Relaxed point defects in PdS2 (Pbca)

Each is one defect in a periodic cell, named by the atoms that it adds and removes. Nearby atoms may have rearranged, and its site needn't be the most stable one. Unless it was free, the lattice is the bulk crystal's, which may come from another functional.

Ag in place of one Pd atom (AgPd15S32, atomic moments summing to 0.8 μB), loosely relaxed in r2SCAN+rVV10:
48
Lattice="5.4792 -5.5618 -7.5117 5.4792 5.5618 -7.5117 5.4792 -5.5618 7.5117" pbc="T T T"
Pd 10.963 -2.778 -11.264
S 10.409 -0.606 -10.679
S 8.783 2.158 -10.657
S 11.512 -3.395 -8.154
S 6.044 -3.291 -8.227
S 7.678 -0.583 -8.124
S 6.023 2.162 -8.13
Pd 8.226 -2.755 -7.561
Ag 5.478 -5.562 -7.503
Pd 13.685 -2.774 -7.523
S 8.76 -4.943 -6.953
S 10.4 -2.166 -6.895
S 8.787 0.627 -6.853
S 14.149 -4.901 -6.783
S 7.667 -7.728 -4.387
S 13.138 -7.728 -4.382
S 6.046 -4.939 -4.429
S 11.498 -4.94 -4.39
S 7.671 -2.158 -4.387
S 6.047 0.615 -4.375
Pd 8.217 -5.562 -3.773
Pd 13.696 -5.562 -3.772
Pd 5.488 -2.78 -3.773
Pd 10.958 -2.78 -3.746
Pd 2.744 0.003 -3.743
Pd 8.219 0.001 -3.741
S 10.391 -6.175 -3.144
S 8.773 -3.403 -3.138
S 4.942 -0.622 -3.129
S 10.395 -0.621 -3.095
S 3.302 2.168 -3.134
S 8.774 2.166 -3.132
S 7.648 -6.18 -0.666
S 2.284 -0.65 -0.731
S 6.038 -3.391 -0.622
S 7.683 -0.609 -0.567
Pd 5.478 -5.559 0
Pd 10.958 -5.559 -0.002
Pd 2.754 -2.78 -0.005
Pd 8.216 -2.799 0.034
Pd 5.48 0.003 -0.002
S 10.414 -7.718 0.611
S 8.759 -4.972 0.604
S 4.926 -2.16 0.634
S 10.392 -2.273 0.715
S 7.662 -7.717 3.137
S 6.032 -4.952 3.158
Pd 5.477 -2.781 3.752

Ag in place of one Pd atom (AgPd39S80, charge -1), relaxed in r2SCAN+rVV10:
120
Lattice="-10.9584 5.5618 7.5117 -10.9584 5.5618 -7.5117 -5.4792 -11.1235 7.5117" pbc="T T T"
S -8.788 3.386 -4.392
Pd -13.699 -0.001 -3.753
Pd -10.958 2.779 -3.773
Pd -5.479 2.78 -3.756
Pd -13.693 5.559 -3.771
S -11.522 4.953 -3.173
S -13.119 2.166 -3.128
S -7.646 2.173 -3.138
S -15.866 -3.261 -0.711
S -14.275 -0.577 -0.603
S -8.804 -0.613 -0.614
S -15.864 2.197 -0.604
S -10.394 2.172 -0.614
S -4.915 2.167 -0.624
S -14.267 4.961 -0.603
S -15.854 7.732 -0.603
Pd -13.692 -2.75 -0.06
Ag -16.433 -5.558 0.043
Pd -8.218 -2.78 0
Pd -16.458 0.034 0.013
Pd -10.962 0.007 0.005
Pd -5.506 -0.018 -0.005
Pd -13.698 2.801 0.02
Pd -8.228 2.779 -0.012
Pd -16.428 5.569 0.032
Pd -10.958 5.562 0.001
Pd -19.149 8.331 -0.023
S -13.129 -4.962 0.488
S -11.535 -2.169 0.603
S -6.058 -2.175 0.625
S -17.005 -2.14 0.583
S -18.624 0.615 0.614
S -13.118 0.63 0.633
S -7.663 0.614 0.616
S -17.015 3.406 0.632
S -11.528 3.399 0.63
S -18.602 6.168 0.639
S -13.118 6.178 0.635
S -2.339 0.663 0.823
S -15.86 -4.951 3.084
S -10.389 -4.951 3.114
S -4.906 -4.943 3.14
S -19.754 -2.169 3.142
S -14.271 -2.162 3.104
S -8.796 -2.166 3.133
S -21.331 0.612 3.113
S -15.862 0.619 3.138
S -10.392 0.62 3.148
S -19.741 3.396 3.141
S -8.802 3.392 3.147
S -21.339 6.166 3.144
S -3.322 -2.175 3.158
S -4.918 0.603 3.156
S -14.266 3.397 3.174
S -15.858 6.17 3.157
Pd -13.698 -5.563 3.718
Pd -8.223 -5.563 3.741
Pd -16.436 -2.783 3.716
Pd -10.962 -2.782 3.737
Pd -21.909 2.779 3.739
Pd -5.488 -2.781 3.776
Pd -19.17 -0.001 3.752
Pd -13.699 -0.001 3.757
Pd -8.228 -0.001 3.761
Pd -16.435 2.781 3.774
Pd -10.961 2.781 3.795
Pd -5.48 2.78 3.758
Pd -19.174 5.561 3.772
Pd -13.698 5.562 3.795
S -13.13 -3.397 4.339
S -11.537 -6.172 4.353
S -6.059 -6.168 4.37
S -18.595 -3.394 4.366
S -7.656 -3.397 4.371
S -22.48 -0.605 4.358
S -17.005 -0.621 4.363
S -11.535 -0.619 4.373
S -6.067 -0.614 4.401
S -24.075 2.172 4.356
S -18.601 2.164 4.378
S -13.125 2.161 4.408
S -7.645 2.167 4.372
S -22.491 4.941 4.374
S -17.007 4.95 4.397
S -11.535 4.95 4.429
S -25.068 -0.658 6.7
S -14.278 -6.178 6.878
S -8.793 -6.165 6.872
S -15.867 -3.399 6.883
S -10.38 -3.405 6.88
S -19.73 -0.614 6.895
S -14.278 -0.63 6.879
S -8.773 -0.613 6.897
S -10.393 2.144 6.93
S -21.336 2.177 6.886
S -15.859 2.17 6.908
S -14.262 4.965 7.026
Pd -8.247 -8.328 7.534
Pd -10.968 -5.569 7.479
Pd -19.167 -2.779 7.524
Pd -13.698 -2.801 7.491
Pd -8.219 -2.78 7.511
Pd -21.888 0.018 7.512
Pd -16.434 -0.006 7.506
Pd -10.938 -0.033 7.497
Pd -13.704 2.751 7.574
S -11.541 -7.732 8.114
S -13.128 -4.96 8.115
S -22.481 -2.166 8.132
S -17.002 -2.171 8.127
S -11.532 -2.195 8.116
S -18.591 0.613 8.126
S -13.122 0.576 8.115
S -11.532 3.253 8.235
S -19.75 -2.175 10.649
S -14.277 -2.167 10.642
S -15.875 -4.955 10.685
Pd -13.704 -5.561 11.285
Pd -16.439 -2.781 11.286
S -18.609 -3.387 11.905
